Relaxed structures from a DFT study of interstitial C at the (211) twin boundary in θ-CuAl2

They can include metastable forms and reference structures, such as a clean host or a free molecule. Learned potentials proposed many of the starting structures, and made any amorphous part.

A periodic cell (Al96CCu48), relaxed in r2SCAN with the first 24 atoms held:
145
Lattice="6.8402 -4.8015 0 1.689 9.603 0 0 0 28.1067" pbc="T T T"
Cu 1.464 2.077 0.713
Cu 2.308 6.878 0.713
Al 4.456 -0.753 1.02
Al 5.3 4.048 1.02
Al 5.98 -3.622 1.318
Al 6.825 1.18 1.318
Al 1.536 -0.371 1.495
Al 2.381 4.43 1.495
Al 3.8 1.877 1.702
Al 4.644 6.678 1.702
Cu 6.787 -1.255 1.821
Cu 7.631 3.546 1.821
Cu 1.587 2.341 26.371
Cu 2.431 7.142 26.371
Al 5.429 0.671 26.752
Al 6.273 5.473 26.752
Al 0.71 0.084 27.033
Al 1.554 4.885 27.033
Al 2.979 -1.721 27.088
Al 3.823 3.08 27.088
Al 6.177 -1.979 27.387
Al 7.022 2.823 27.387
Cu 3.087 0.707 27.653
Cu 3.932 5.509 27.653
Cu 5.329 0.278 3.058
Cu 6.175 5.078 3.056
Al 1.452 2.028 3.258
Al 2.298 6.829 3.264
Al 5.316 -2.208 3.709
Al 3.007 -0.607 3.668
Al 6.158 2.592 3.708
Al 3.852 4.197 3.672
Al 7.641 -0.121 4.009
Al 8.487 4.682 4.009
Cu 3.808 1.721 4.242
Cu 4.655 6.525 4.234
Cu 2.299 3.166 5.394
Cu 3.148 7.969 5.402
Al 5.307 0.166 5.607
Al 6.149 4.978 5.602
Al 6.804 -2.492 5.928
Al 7.656 2.306 5.922
Al 2.316 0.701 6.057
Al 3.165 5.5 6.052
Al 3.816 -1.957 6.349
Al 4.662 2.857 6.343
Cu 0.819 4.628 6.563
Cu 8.495 4.632 6.557
Cu 5.312 -3.514 7.73
Cu 6.161 1.297 7.714
Al 2.306 3.073 7.956
Al 3.136 7.859 7.953
Al 6.141 -1.181 8.346
Al 3.821 0.42 8.273
Al 4.647 5.231 8.283
Al 6.994 3.617 8.356
Al 0.819 0.931 8.691
Al 1.658 5.726 8.711
Cu 3.805 -2.049 8.889
Cu 4.653 2.776 8.865
Cu 2.291 -0.62 10.072
Cu 3.159 4.188 10.128
Al 6.142 1.246 10.249
Al 5.302 -3.564 10.272
Al 0.815 3.326 10.535
Al 3.183 1.699 10.637
Al 1.655 8.122 10.556
Al 4.008 6.538 10.722
Al 4.64 -0.857 10.999
Al 5.484 3.928 11.023
Cu 0.837 0.873 11.258
Cu 1.646 5.624 11.288
Cu 6.123 -2.375 12.326
Cu 6.929 2.396 12.332
Al 2.245 -0.775 12.661
Al 3.215 4.148 12.716
Al 4.652 1.7 12.908
Al 7.834 4.647 12.916
Al 6.944 -0.105 12.964
Al 5.556 6.531 12.981
Al 2.316 6.716 13.372
Al 1.361 1.766 13.465
Cu 4.59 -0.709 13.58
Cu 5.529 4.184 13.603
C 3.152 2.571 14.119
Cu 6.322 -1.947 14.785
Cu 7.053 2.768 14.784
Al 3.212 0.706 15.03
Al 4.131 5.671 15.127
Al 2.571 8.488 15.335
Al 1.807 3.617 15.388
Al 6.154 0.464 15.527
Al 7.031 5.233 15.526
Al 4.657 3.041 15.694
Al 3.948 -1.843 15.773
Cu 1.754 6.102 15.881
Cu 0.843 1.291 15.992
Cu 2.375 -0.219 17.117
Cu 3.207 4.604 17.146
Al 7.077 2.829 17.325
Al 6.242 -1.959 17.364
Al 4.674 0.655 17.726
Al 5.543 5.453 17.731
Al 2.347 2.273 17.811
Al 3.217 7.076 17.775
Al 0.047 0.141 18.106
Al 0.894 4.982 18.078
Cu 3.885 -1.677 18.303
Cu 4.714 3.119 18.273
Cu 5.38 -3.143 19.483
Cu 6.224 1.671 19.454
Al 2.385 -0.156 19.682
Al 3.225 4.654 19.682
Al 0.876 2.509 20.014
Al 1.72 7.312 19.997
Al 5.376 -0.666 20.117
Al 6.214 4.127 20.118
Al 3.878 1.972 20.409
Al 4.72 6.764 20.414
Cu 0.043 0.177 20.637
Cu 0.878 4.985 20.631
Cu 2.389 3.502 21.797
Cu 3.235 8.298 21.8
Al 5.389 -3.088 22.032
Al 6.235 1.719 22.023
Al 3.892 -0.459 22.36
Al 1.563 1.169 22.417
Al 4.736 4.342 22.364
Al 2.4 5.972 22.411
Al 6.883 -0.955 22.758
Al 7.73 3.838 22.762
Cu 3.898 2.01 22.965
Cu 4.74 6.81 22.965
Cu 5.393 0.565 24.171
Cu 6.238 5.364 24.173
Al 2.403 3.525 24.33
Al 3.246 8.326 24.332
Al 6.886 -3.376 24.615
Al 7.731 1.427 24.613
Al 4.519 -1.768 24.815
Al 5.364 3.033 24.816
Al 3.069 0.821 25.087
Al 3.912 5.62 25.089
Cu 6.899 -0.897 25.314
Cu 7.745 3.905 25.316

A periodic cell (Al96CCu48), relaxed in r2SCAN with the first 24 atoms held:
145
Lattice="6.8402 -4.8015 0 1.689 9.603 0 0 0 28.1067" pbc="T T T"
Cu 1.464 2.077 0.713
Cu 2.308 6.878 0.713
Al 4.456 -0.753 1.02
Al 5.3 4.048 1.02
Al 5.98 -3.622 1.318
Al 6.825 1.18 1.318
Al 1.536 -0.371 1.495
Al 2.381 4.43 1.495
Al 3.8 1.877 1.702
Al 4.644 6.678 1.702
Cu 6.787 -1.255 1.821
Cu 7.631 3.546 1.821
Cu 1.587 2.341 26.371
Cu 2.431 7.142 26.371
Al 5.429 0.671 26.752
Al 6.273 5.473 26.752
Al 0.71 0.084 27.033
Al 1.554 4.885 27.033
Al 2.979 -1.721 27.088
Al 3.823 3.08 27.088
Al 6.177 -1.979 27.387
Al 7.022 2.823 27.387
Cu 3.087 0.707 27.653
Cu 3.932 5.509 27.653
Cu 5.321 0.279 3.059
Cu 6.163 5.079 3.052
Al 1.448 2.031 3.261
Al 2.287 6.828 3.254
Al 5.301 -2.209 3.701
Al 2.997 -0.606 3.672
Al 6.146 2.594 3.703
Al 3.838 4.192 3.677
Al 7.629 -0.117 4.018
Al 8.477 4.688 3.995
Cu 3.797 1.726 4.242
Cu 4.634 6.519 4.236
Cu 2.283 3.169 5.405
Cu 3.119 7.961 5.393
Al 5.287 0.184 5.612
Al 6.121 4.957 5.585
Al 6.789 -2.49 5.916
Al 7.618 2.301 5.928
Al 2.289 0.699 6.042
Al 3.139 5.493 6.065
Al 3.798 -1.94 6.316
Al 4.633 2.848 6.377
Cu 8.463 4.631 6.53
Cu 7.625 -0.164 6.568
Cu 5.267 -3.518 7.682
Cu 6.124 1.294 7.753
Al 3.104 7.879 7.93
Al 2.282 3.093 7.965
Al 6.117 -1.195 8.328
Al 3.773 0.444 8.272
Al 6.94 3.62 8.323
Al 4.617 5.199 8.303
Al 0.778 0.955 8.635
Al 1.647 5.739 8.705
Cu 3.76 -2.057 8.83
Cu 4.608 2.735 8.954
Cu 2.288 -0.569 10.028
Al 5.258 -3.565 10.22
Cu 3.142 4.154 10.171
Al 6.149 1.241 10.298
Al 0.848 3.346 10.549
Al 1.647 8.172 10.487
Al 4.019 6.552 10.704
Al 4.694 -0.921 10.859
Al 3.227 1.615 10.956
Al 5.46 3.969 11.045
Cu 0.722 0.889 11.147
Cu 1.673 5.723 11.243
Cu 6.126 -2.335 12.295
Cu 7.01 2.509 12.285
Al 2.241 -0.705 12.518
Al 3.126 4.288 12.752
Al 7.023 -0.069 12.955
C 3.279 0.983 13.036
Al 7.906 4.743 12.986
Al 5.567 6.611 12.998
Al 5.01 1.884 13.35
Al 1.518 2.032 13.304
Al 2.358 6.839 13.36
Cu 4.599 -0.638 13.539
Cu 5.489 4.252 13.611
Cu 6.262 -1.937 14.743
Cu 7.113 2.85 14.766
Al 3.297 0.98 15.144
Al 4.125 5.707 15.121
Al 1.791 3.729 15.327
Al 2.574 8.536 15.391
Al 7.03 5.309 15.547
Al 6.229 0.472 15.567
Al 3.932 -1.728 15.757
Al 4.796 3.104 15.825
Cu 0.931 1.376 15.866
Cu 1.781 6.172 15.896
Cu 2.404 -0.171 17.105
Cu 3.231 4.635 17.144
Al 6.268 -1.945 17.316
Al 7.117 2.857 17.344
Al 5.563 5.477 17.739
Al 4.731 0.671 17.755
Al 2.399 2.31 17.774
Al 3.252 7.116 17.778
Al 0.087 0.197 18.054
Al 0.925 4.989 18.08
Cu 3.919 -1.655 18.294
Cu 4.757 3.143 18.314
Cu 5.429 -3.121 19.465
Cu 6.274 1.687 19.486
Al 2.414 -0.14 19.675
Al 3.265 4.674 19.693
Al 0.923 2.517 20.003
Al 1.774 7.319 20.004
Al 5.417 -0.657 20.117
Al 6.257 4.148 20.12
Al 3.913 1.977 20.419
Al 4.765 6.789 20.415
Cu 0.076 0.186 20.62
Cu 0.921 4.989 20.634
Cu 2.422 3.508 21.801
Cu 3.267 8.315 21.803
Al 5.422 -3.087 22.027
Al 6.267 1.72 22.037
Al 3.925 -0.451 22.354
Al 1.587 1.182 22.41
Al 4.767 4.35 22.361
Al 2.437 5.982 22.414
Al 6.911 -0.955 22.759
Al 7.759 3.848 22.759
Cu 3.924 2.017 22.968
Cu 4.771 6.819 22.967
Cu 5.41 0.564 24.173
Cu 6.255 5.367 24.175
Al 2.417 3.522 24.335
Al 3.264 8.328 24.335
Al 6.902 -3.375 24.605
Al 7.747 1.424 24.608
Al 4.533 -1.765 24.818
Al 5.379 3.035 24.821
Al 3.081 0.826 25.087
Al 3.923 5.63 25.084
Cu 6.909 -0.897 25.314
Cu 7.755 3.905 25.315

A periodic cell (Al96CCu48), relaxed in r2SCAN with the first 24 atoms held:
145
Lattice="6.8402 -4.8015 0 1.689 9.603 0 0 0 28.1067" pbc="T T T"
Cu 1.464 2.077 0.713
Cu 2.308 6.878 0.713
Al 4.456 -0.753 1.02
Al 5.3 4.048 1.02
Al 5.98 -3.622 1.318
Al 6.825 1.18 1.318
Al 1.536 -0.371 1.495
Al 2.381 4.43 1.495
Al 3.8 1.877 1.702
Al 4.644 6.678 1.702
Cu 6.787 -1.255 1.821
Cu 7.631 3.546 1.821
Cu 1.587 2.341 26.371
Cu 2.431 7.142 26.371
Al 5.429 0.671 26.752
Al 6.273 5.473 26.752
Al 0.71 0.084 27.033
Al 1.554 4.885 27.033
Al 2.979 -1.721 27.088
Al 3.823 3.08 27.088
Al 6.177 -1.979 27.387
Al 7.022 2.823 27.387
Cu 3.087 0.707 27.653
Cu 3.932 5.509 27.653
Cu 5.329 0.283 3.059
Cu 6.17 5.085 3.058
Al 1.456 2.041 3.26
Al 2.298 6.842 3.258
Al 5.313 -2.202 3.711
Al 3.008 -0.594 3.669
Al 6.157 2.599 3.704
Al 3.85 4.207 3.667
Al 7.641 -0.109 4.009
Al 8.481 4.697 4
Cu 3.81 1.737 4.239
Cu 4.648 6.534 4.238
Cu 2.302 3.189 5.394
Cu 3.14 7.988 5.392
Al 5.305 0.197 5.612
Al 6.143 4.989 5.606
Al 6.81 -2.465 5.919
Al 7.643 2.327 5.924
Al 2.302 0.721 6.039
Al 3.161 5.518 6.055
Al 3.817 -1.922 6.334
Al 4.656 2.869 6.36
Cu 8.485 4.656 6.54
Cu 7.655 -0.145 6.562
Cu 5.312 -3.476 7.712
Cu 6.155 1.307 7.739
Al 3.134 7.899 7.928
Al 2.31 3.106 7.953
Al 3.776 0.463 8.245
Al 6.161 -1.174 8.345
Al 6.983 3.652 8.327
Al 4.655 5.236 8.282
Al 0.827 0.958 8.669
Al 1.697 5.748 8.69
Cu 3.795 -2.022 8.864
Cu 4.648 2.767 8.91
Cu 2.297 -0.601 10.053
Cu 3.171 4.19 10.134
Al 5.372 -3.569 10.223
Al 6.209 1.293 10.23
Al 0.875 3.31 10.54
Al 1.647 8.151 10.526
Al 4.016 6.54 10.739
Al 3.305 1.661 10.813
Al 4.59 -1.048 10.99
Al 5.505 4.057 10.993
Cu 0.886 0.839 11.267
Cu 1.653 5.686 11.252
C 4.952 0.76 11.762
Cu 6.176 -2.42 12.287
Cu 6.932 2.508 12.306
Al 2.154 -0.825 12.71
Al 3.09 4.175 12.717
Al 6.801 -0.056 12.793
Al 7.873 4.711 13.004
Al 5.611 6.571 13.035
Al 4.646 1.932 13.329
Al 1.56 1.985 13.348
Al 2.227 6.695 13.411
Cu 4.503 -0.63 13.554
Cu 5.453 4.196 13.594
Cu 6.213 -1.964 14.701
Cu 7.021 2.75 14.762
Al 4.07 5.626 15.091
Al 3.205 0.8 15.151
Al 1.695 3.696 15.382
Al 2.524 8.462 15.384
Al 6.171 0.436 15.502
Al 6.986 5.245 15.54
Al 3.882 -1.81 15.751
Cu 0.87 1.313 15.844
Al 4.739 3.019 15.84
Cu 1.743 6.127 15.931
Cu 2.349 -0.246 17.135
Cu 3.207 4.571 17.145
Al 6.227 -1.988 17.286
Al 7.077 2.804 17.343
Al 4.702 0.622 17.707
Al 5.538 5.421 17.736
Al 2.362 2.247 17.758
Al 3.215 7.052 17.792
Al 0.046 0.148 18.058
Al 0.89 4.926 18.073
Cu 3.886 -1.709 18.299
Cu 4.725 3.095 18.332
Cu 5.406 -3.161 19.459
Cu 6.24 1.626 19.468
Al 2.386 -0.176 19.675
Al 3.237 4.628 19.694
Al 0.9 2.48 20
Al 1.735 7.283 20.013
Al 5.388 -0.704 20.109
Al 6.234 4.104 20.12
Al 3.885 1.935 20.424
Al 4.743 6.751 20.419
Cu 0.049 0.155 20.627
Cu 0.896 4.951 20.631
Cu 2.399 3.478 21.804
Cu 3.245 8.283 21.8
Al 5.407 -3.106 22.024
Al 6.251 1.694 22.027
Al 3.905 -0.473 22.359
Al 1.571 1.152 22.411
Al 4.745 4.328 22.358
Al 2.412 5.955 22.413
Al 6.897 -0.979 22.762
Al 7.739 3.824 22.758
Cu 3.911 1.996 22.969
Cu 4.754 6.798 22.963
Cu 5.402 0.55 24.172
Cu 6.242 5.353 24.17
Al 2.411 3.513 24.332
Al 3.253 8.313 24.33
Al 6.893 -3.382 24.608
Al 7.74 1.418 24.609
Al 4.525 -1.778 24.815
Al 5.37 3.023 24.821
Al 3.071 0.811 25.09
Al 3.913 5.615 25.09
Cu 6.905 -0.903 25.315
Cu 7.748 3.9 25.313

A periodic cell (Al96CCu48), relaxed in r2SCAN with the first 24 atoms held:
145
Lattice="6.8402 -4.8015 0 1.689 9.603 0 0 0 28.1067" pbc="T T T"
Cu 1.464 2.077 0.713
Cu 2.308 6.878 0.713
Al 4.456 -0.753 1.02
Al 5.3 4.048 1.02
Al 5.98 -3.622 1.318
Al 6.825 1.18 1.318
Al 1.536 -0.371 1.495
Al 2.381 4.43 1.495
Al 3.8 1.877 1.702
Al 4.644 6.678 1.702
Cu 6.787 -1.255 1.821
Cu 7.631 3.546 1.821
Cu 1.587 2.341 26.371
Cu 2.431 7.142 26.371
Al 5.429 0.671 26.752
Al 6.273 5.473 26.752
Al 0.71 0.084 27.033
Al 1.554 4.885 27.033
Al 2.979 -1.721 27.088
Al 3.823 3.08 27.088
Al 6.177 -1.979 27.387
Al 7.022 2.823 27.387
Cu 3.087 0.707 27.653
Cu 3.932 5.509 27.653
Cu 5.315 0.283 3.054
Cu 6.159 5.087 3.055
Al 1.44 2.031 3.255
Al 2.288 6.834 3.259
Al 5.295 -2.202 3.702
Al 2.989 -0.601 3.679
Al 6.138 2.6 3.701
Al 3.834 4.203 3.676
Al 7.623 -0.107 4.002
Al 8.465 4.691 4.01
Cu 3.782 1.728 4.237
Cu 4.632 6.532 4.243
Cu 2.264 3.172 5.397
Cu 3.116 7.978 5.403
Al 5.265 0.174 5.595
Al 6.121 4.988 5.604
Al 6.762 -2.484 5.927
Al 7.616 2.321 5.92
Al 2.279 0.705 6.056
Al 3.122 5.51 6.053
Al 4.625 2.873 6.332
Al 3.777 -1.939 6.371
Cu 7.607 -0.161 6.546
Cu 8.454 4.648 6.555
Cu 5.264 -3.492 7.736
Cu 6.096 1.305 7.694
Al 2.251 3.086 7.946
Al 3.104 7.89 7.953
Al 6.077 -1.169 8.325
Al 3.761 0.426 8.289
Al 6.919 3.634 8.312
Al 4.599 5.249 8.295
Al 0.784 0.935 8.693
Al 1.609 5.756 8.659
Cu 3.75 -2.059 8.943
Cu 4.586 2.775 8.865
Cu 2.284 -0.617 10.113
Cu 3.113 4.222 10.094
Al 6.081 1.264 10.215
Al 5.285 -3.575 10.275
Al 0.786 3.312 10.483
Al 1.606 8.137 10.484
Al 3.139 1.726 10.714
Al 3.964 6.507 10.859
Al 4.65 -0.82 11.012
Al 5.459 3.919 10.981
Cu 1.545 5.645 11.166
Cu 0.792 0.813 11.258
Cu 6.17 -2.362 12.274
Cu 6.923 2.417 12.283
Al 3.1 3.992 12.625
Al 2.329 -0.718 12.713
Al 7.017 -0.146 12.927
C 3.965 6.857 12.88
Al 4.695 1.694 12.974
Al 7.867 4.627 12.986
Al 5.844 6.499 13.189
Al 1.503 1.866 13.368
Al 2.113 6.66 13.405
Cu 4.692 -0.649 13.617
Cu 5.451 4.041 13.566
Cu 6.29 -2.039 14.756
Cu 7.12 2.818 14.797
Al 4.092 5.675 14.925
Al 3.273 0.762 15.078
Al 1.808 3.697 15.293
Al 6.24 0.426 15.533
Al 2.525 8.517 15.491
Al 7.006 5.259 15.552
Al 4.765 2.971 15.744
Al 3.95 -1.822 15.815
Cu 0.961 1.353 15.933
Cu 1.81 6.123 15.9
Cu 3.288 4.583 17.084
Cu 2.422 -0.202 17.157
Al 6.289 -1.976 17.344
Al 7.145 2.821 17.344
Al 4.755 0.636 17.725
Al 2.43 2.29 17.774
Al 5.591 5.442 17.751
Al 3.292 7.047 17.781
Al 0.102 0.161 18.088
Al 0.967 4.948 18.059
Cu 3.938 -1.688 18.316
Cu 4.788 3.104 18.286
Cu 5.451 -3.147 19.486
Cu 6.298 1.646 19.465
Al 2.44 -0.159 19.696
Al 3.281 4.625 19.665
Al 0.946 2.496 20.011
Al 1.795 7.294 19.998
Al 5.434 -0.681 20.122
Al 6.281 4.116 20.111
Al 3.935 1.959 20.409
Al 4.779 6.752 20.421
Cu 0.096 0.165 20.64
Cu 0.943 4.968 20.628
Cu 2.44 3.493 21.8
Cu 3.28 8.288 21.803
Al 5.439 -3.096 22.036
Al 6.282 1.701 22.025
Al 4.784 4.336 22.35
Al 3.938 -0.467 22.358
Al 1.605 1.163 22.419
Al 2.445 5.962 22.417
Al 6.926 -0.968 22.759
Al 7.767 3.831 22.763
Cu 3.939 2.005 22.963
Cu 4.78 6.806 22.968
Cu 5.416 0.556 24.174
Cu 6.261 5.356 24.17
Al 2.429 3.518 24.334
Al 3.271 8.316 24.336
Al 6.91 -3.381 24.606
Al 7.751 1.422 24.606
Al 4.539 -1.773 24.822
Al 5.383 3.029 24.82
Al 3.079 0.823 25.083
Al 3.929 5.624 25.088
Cu 6.915 -0.901 25.313
Cu 7.758 3.902 25.315

A periodic cell (Al96CCu48), relaxed in r2SCAN with the first 24 atoms held:
145
Lattice="6.8402 -4.8015 0 1.689 9.603 0 0 0 28.1067" pbc="T T T"
Cu 1.464 2.077 0.713
Cu 2.308 6.878 0.713
Al 4.456 -0.753 1.02
Al 5.3 4.048 1.02
Al 5.98 -3.622 1.318
Al 6.825 1.18 1.318
Al 1.536 -0.371 1.495
Al 2.381 4.43 1.495
Al 3.8 1.877 1.702
Al 4.644 6.678 1.702
Cu 6.787 -1.255 1.821
Cu 7.631 3.546 1.821
Cu 1.587 2.341 26.371
Cu 2.431 7.142 26.371
Al 5.429 0.671 26.752
Al 6.273 5.473 26.752
Al 0.71 0.084 27.033
Al 1.554 4.885 27.033
Al 2.979 -1.721 27.088
Al 3.823 3.08 27.088
Al 6.177 -1.979 27.387
Al 7.022 2.823 27.387
Cu 3.087 0.707 27.653
Cu 3.932 5.509 27.653
Cu 5.325 0.295 3.052
Cu 6.17 5.097 3.052
Al 1.456 2.055 3.26
Al 2.3 6.858 3.259
Al 5.307 -2.188 3.702
Al 3.005 -0.57 3.669
Al 6.151 2.615 3.701
Al 3.851 4.232 3.669
Al 7.634 -0.083 3.998
Al 8.48 4.718 3.996
Cu 3.804 1.76 4.229
Cu 4.647 6.562 4.231
Cu 2.295 3.223 5.387
Cu 3.137 8.021 5.39
Al 5.3 0.233 5.602
Al 6.144 5.029 5.599
Al 6.803 -2.425 5.917
Al 7.643 2.374 5.913
Al 2.309 0.755 6.04
Al 3.151 5.556 6.047
Al 3.811 -1.889 6.324
Al 4.651 2.912 6.332
Cu 7.643 -0.099 6.545
Cu 8.49 4.702 6.545
Cu 5.304 -3.428 7.707
Cu 6.153 1.376 7.717
Al 2.293 3.163 7.939
Al 3.144 7.958 7.935
Al 6.14 -1.102 8.341
Al 3.808 0.52 8.26
Al 6.974 3.701 8.33
Al 4.649 5.317 8.267
Al 0.809 1.037 8.663
Al 1.66 5.823 8.683
Cu 3.8 -1.945 8.856
Cu 4.634 2.848 8.873
Cu 2.311 -0.487 10.058
Cu 3.146 4.286 10.081
Al 5.293 -3.461 10.239
Al 6.142 1.315 10.234
Al 1.67 8.226 10.506
Al 0.808 3.447 10.551
Al 3.181 1.826 10.73
Al 3.996 6.631 10.655
Al 4.643 -0.782 10.988
Al 5.482 4.037 10.988
Cu 0.794 0.961 11.209
Cu 1.676 5.747 11.267
Cu 6.969 2.498 12.225
Cu 6.118 -2.308 12.309
Al 2.287 -0.632 12.598
Al 3.145 4.173 12.664
Al 5.519 6.508 12.856
Al 7.02 -0.031 13.006
Al 4.742 1.713 12.989
Al 7.952 4.676 12.96
Al 1.554 2.014 13.281
Al 2.398 6.893 13.379
Cu 4.6 -0.736 13.551
Cu 5.501 4.09 13.56
Cu 6.943 2.43 14.631
Cu 6.292 -2.001 14.762
Al 3.201 0.688 14.999
Al 4.097 5.535 15.02
Al 6.881 5.42 15.235
Al 1.781 3.642 15.333
Al 6.133 0.312 15.599
Al 3.917 -1.838 15.738
Al 4.641 2.832 15.679
Al 2.108 8.499 15.68
Cu 0.98 1.318 15.818
Cu 1.8 6.048 15.89
C 7.332 4.391 16.846
Cu 2.351 -0.345 17.077
Cu 3.3 4.482 17.098
Al 6.287 -1.972 17.338
Al 6.94 2.51 17.29
Al 5.694 5.254 17.723
Al 4.651 0.542 17.778
Al 2.364 2.165 17.769
Al 3.292 6.928 17.787
Al 0.99 4.866 18.107
Al 0.157 0.196 18.165
Cu 3.92 -1.824 18.272
Cu 4.696 2.995 18.341
Cu 5.405 -3.209 19.527
Cu 6.256 1.576 19.49
Al 2.43 -0.28 19.673
Al 3.261 4.559 19.7
Al 0.91 2.43 20.017
Al 1.772 7.21 20.012
Al 5.397 -0.758 20.134
Al 6.216 4.029 20.195
Al 3.877 1.864 20.441
Al 4.748 6.682 20.434
Cu 0.058 0.087 20.642
Cu 0.906 4.894 20.644
Cu 2.399 3.429 21.816
Cu 3.26 8.232 21.807
Al 6.252 1.652 22.032
Al 5.413 -3.144 22.054
Al 3.91 -0.508 22.366
Al 1.572 1.101 22.423
Al 4.734 4.298 22.393
Al 2.425 5.912 22.417
Al 6.901 -1.012 22.777
Al 7.746 3.782 22.771
Cu 3.907 1.96 22.977
Cu 4.759 6.767 22.985
Cu 5.399 0.53 24.176
Cu 6.246 5.325 24.184
Al 2.416 3.495 24.338
Al 3.265 8.293 24.335
Al 6.894 -3.394 24.616
Al 7.741 1.404 24.604
Al 4.532 -1.801 24.823
Al 5.373 2.999 24.826
Al 3.068 0.8 25.097
Al 3.914 5.598 25.101
Cu 6.907 -0.911 25.316
Cu 7.755 3.885 25.314

A periodic cell (Al96CCu48), relaxed in r2SCAN with the first 24 atoms held:
145
Lattice="6.8402 -4.8015 0 1.689 9.603 0 0 0 28.1067" pbc="T T T"
Cu 1.464 2.077 0.713
Cu 2.308 6.878 0.713
Al 4.456 -0.753 1.02
Al 5.3 4.048 1.02
Al 5.98 -3.622 1.318
Al 6.825 1.18 1.318
Al 1.536 -0.371 1.495
Al 2.381 4.43 1.495
Al 3.8 1.877 1.702
Al 4.644 6.678 1.702
Cu 6.787 -1.255 1.821
Cu 7.631 3.546 1.821
Cu 1.587 2.341 26.371
Cu 2.431 7.142 26.371
Al 5.429 0.671 26.752
Al 6.273 5.473 26.752
Al 0.71 0.084 27.033
Al 1.554 4.885 27.033
Al 2.979 -1.721 27.088
Al 3.823 3.08 27.088
Al 6.177 -1.979 27.387
Al 7.022 2.823 27.387
Cu 3.087 0.707 27.653
Cu 3.932 5.509 27.653
Cu 5.323 0.293 3.055
Cu 6.167 5.096 3.052
Al 1.453 2.047 3.263
Al 2.295 6.851 3.259
Al 5.307 -2.192 3.706
Al 3.002 -0.577 3.674
Al 6.15 2.61 3.704
Al 3.846 4.224 3.678
Al 7.632 -0.096 4.004
Al 8.476 4.709 4
Cu 3.8 1.751 4.241
Cu 4.641 6.553 4.23
Cu 2.291 3.211 5.396
Cu 3.131 8.006 5.393
Al 5.299 0.22 5.609
Al 6.134 5.017 5.597
Al 6.797 -2.44 5.923
Al 7.63 2.361 5.922
Al 2.297 0.743 6.054
Al 3.148 5.546 6.058
Al 3.796 -1.899 6.331
Al 4.651 2.9 6.348
Cu 8.474 4.676 6.543
Cu 7.639 -0.11 6.554
Cu 5.279 -3.442 7.695
Cu 6.148 1.366 7.735
Al 2.3 3.144 7.946
Al 3.129 7.934 7.948
Al 6.108 -1.114 8.318
Al 3.791 0.502 8.282
Al 4.637 5.29 8.284
Al 6.975 3.694 8.362
Al 0.801 1.002 8.616
Al 1.653 5.803 8.694
Cu 3.778 -1.972 8.875
Cu 4.631 2.818 8.9
Cu 2.314 -0.529 10.1
Cu 3.152 4.259 10.108
Al 5.277 -3.501 10.224
Al 6.144 1.328 10.283
Al 0.796 3.423 10.496
Al 1.665 8.23 10.571
Al 4.02 6.575 10.723
Al 3.192 1.792 10.777
Al 4.676 -0.794 10.982
Al 5.492 4 11.023
Cu 0.776 0.977 11.088
Cu 1.637 5.703 11.231
Cu 6.124 -2.341 12.273
Cu 7.016 2.529 12.336
Al 2.346 -0.832 12.59
Al 3.157 4.101 12.692
Al 6.989 -0.077 12.943
Al 5.62 6.518 13.042
Al 4.781 1.734 13.088
Al 8.036 4.772 13.091
Al 1.488 2.003 13.242
Al 2.318 6.628 13.374
Cu 4.653 -0.713 13.569
Cu 5.512 4.123 13.608
C 1.363 0.142 14.049
Cu 6.235 -2.075 14.764
Cu 7.084 2.719 14.803
Al 3.175 0.646 15.023
Al 4.11 5.555 15.089
Al 1.746 3.617 15.349
Al 6.184 0.366 15.541
Al 2.558 8.392 15.474
Al 6.93 5.165 15.615
Al 3.93 -1.86 15.805
Al 4.709 2.873 15.756
Cu 0.88 1.258 15.934
Cu 1.766 6.041 15.912
Cu 3.231 4.504 17.126
Cu 2.412 -0.296 17.184
Al 6.254 -2.066 17.339
Al 7.085 2.742 17.349
Al 4.721 0.563 17.734
Al 2.399 2.183 17.759
Al 5.527 5.372 17.798
Al 3.262 6.987 17.797
Al 0.069 0.052 18.084
Al 0.918 4.866 18.081
Cu 3.928 -1.761 18.346
Cu 4.735 3.029 18.308
Cu 5.431 -3.23 19.486
Cu 6.258 1.581 19.473
Al 2.419 -0.227 19.707
Al 3.256 4.576 19.68
Al 0.925 2.432 19.997
Al 1.756 7.241 19.999
Al 5.412 -0.753 20.136
Al 6.246 4.043 20.134
Al 3.903 1.898 20.427
Al 4.756 6.69 20.436
Cu 0.071 0.107 20.645
Cu 0.915 4.91 20.632
Cu 2.411 3.442 21.804
Cu 3.254 8.239 21.805
Al 5.42 -3.143 22.036
Al 6.261 1.661 22.026
Al 3.91 -0.498 22.364
Al 1.582 1.116 22.424
Al 4.756 4.305 22.366
Al 2.422 5.916 22.423
Al 6.903 -1.008 22.763
Al 7.746 3.792 22.772
Cu 3.919 1.973 22.971
Cu 4.762 6.774 22.973
Cu 5.404 0.532 24.172
Cu 6.247 5.334 24.18
Al 2.419 3.498 24.332
Al 3.263 8.303 24.332
Al 6.897 -3.393 24.612
Al 7.741 1.409 24.61
Al 4.527 -1.793 24.823
Al 5.373 3.007 24.821
Al 3.073 0.803 25.092
Al 3.915 5.604 25.094
Cu 6.908 -0.91 25.313
Cu 7.753 3.889 25.314
